Relaxed structures from a DFT study of Ga on Ni's site in NiSi (Pnma)

They can include metastable forms and reference structures, such as a clean host or a free molecule. Learned potentials proposed many of the starting structures, and made any amorphous part.

A periodic cell (GaNi47Si48), relaxed in PBEsol:
96
Lattice="0 0 -11.022 0 -10.0772 -5.511 -10.1986 0 -5.511" pbc="T T T"
Ni -10.144 -9.244 -21.017
Si -9.293 -9.24 -18.808
Si -9.301 -5.886 -18.822
Ni -7.698 -7.556 -18.258
Ni -5.147 -7.548 -17.567
Si -6.741 -9.227 -17.008
Si -6.731 -5.882 -17.008
Si -8.56 -7.564 -16.061
Si -3.463 -7.567 -16.06
Si -8.556 -4.207 -16.058
Si -8.555 -0.837 -16.057
Ni -10.146 -9.238 -15.507
Ni -5.05 -9.231 -15.504
Ni -10.145 -5.876 -15.506
Ni -5.042 -5.872 -15.502
Ni -10.147 -2.521 -15.51
Ni -7.598 -9.232 -14.811
Ni -2.496 -9.237 -14.813
Ni -7.614 -5.896 -14.81
Ni -2.484 -5.918 -14.801
Ni -7.566 -2.523 -14.833
Si -6.009 -7.557 -14.258
Si -0.899 -7.569 -14.261
Si -6.045 -4.3 -14.166
Si -6.044 -0.744 -14.165
Si -9.301 -9.234 -13.311
Si -4.188 -9.237 -13.31
Si -9.293 -5.88 -13.297
Si -4.177 -5.894 -13.292
Si -9.285 -2.522 -13.318
Si -4.129 -2.52 -13.146
Ni -2.59 -4.218 -12.755
Ni -2.589 -0.824 -12.755
Ni -7.698 -7.564 -12.747
Ni -2.592 -7.56 -12.75
Ni -7.723 -4.198 -12.724
Ni -7.724 -0.845 -12.724
Ni -5.147 -7.572 -12.056
Ni -0.044 -7.554 -12.058
Ni -0.05 -4.198 -12.06
Ni -5.156 -4.218 -12.028
Ni -5.156 -0.823 -12.026
Si -6.731 -9.238 -11.496
Si -1.606 -9.22 -11.526
Si -6.741 -5.893 -11.497
Si -1.632 -5.881 -11.502
Si -6.75 -2.521 -11.484
Si -1.638 -2.521 -11.512
Si -8.56 -7.556 -10.55
Si -3.464 -7.553 -10.549
Si -8.566 -4.199 -10.524
Si -3.453 -4.206 -10.54
Si -8.566 -0.844 -10.524
Si -3.453 -0.836 -10.541
Ni -5.042 -9.25 -9.989
Ni -10.146 -5.882 -9.996
Ni -5.05 -5.89 -9.994
Ni -10.158 -2.521 -9.995
Ni -5.048 -2.521 -9.997
Ni -7.614 -9.225 -9.299
Ni -2.484 -9.201 -9.29
Ni -7.598 -5.888 -9.299
Ni -2.496 -5.883 -9.302
Ni -7.597 -2.521 -9.287
Ni -2.491 -2.521 -9.31
Si -6.005 -4.208 -8.756
Si -0.902 -4.199 -8.755
Si -6.005 -0.835 -8.755
Si -0.902 -0.844 -8.755
Si -6.009 -7.564 -8.748
Si -0.899 -7.552 -8.75
Si -4.177 -9.226 -7.781
Si -4.188 -5.884 -7.8
Si -9.294 -2.521 -7.797
Si -4.178 -2.522 -7.819
Ni -7.709 -4.246 -7.261
Ni -2.592 -4.205 -7.257
Ni -7.709 -0.796 -7.261
Ni -2.592 -0.838 -7.257
Ni -2.592 -7.56 -7.238
Ni -0.044 -7.566 -6.547
Ni -5.134 -4.189 -6.544
Ni -0.044 -4.192 -6.544
Ni -5.134 -0.856 -6.542
Ni -0.043 -0.851 -6.544
Si -6.864 -2.522 -6.118
Si -1.631 -9.239 -5.991
Si -1.606 -5.9 -6.015
Si -1.642 -2.521 -6.001
Si -3.357 -4.315 -5.088
Si -3.356 -0.727 -5.089
Ga -5.028 -2.521 -4.545
Ni -2.563 -2.521 -3.819
Si -0.918 -4.196 -3.247
Si -0.917 -0.846 -3.247
Ni -0.049 -0.845 -1.038
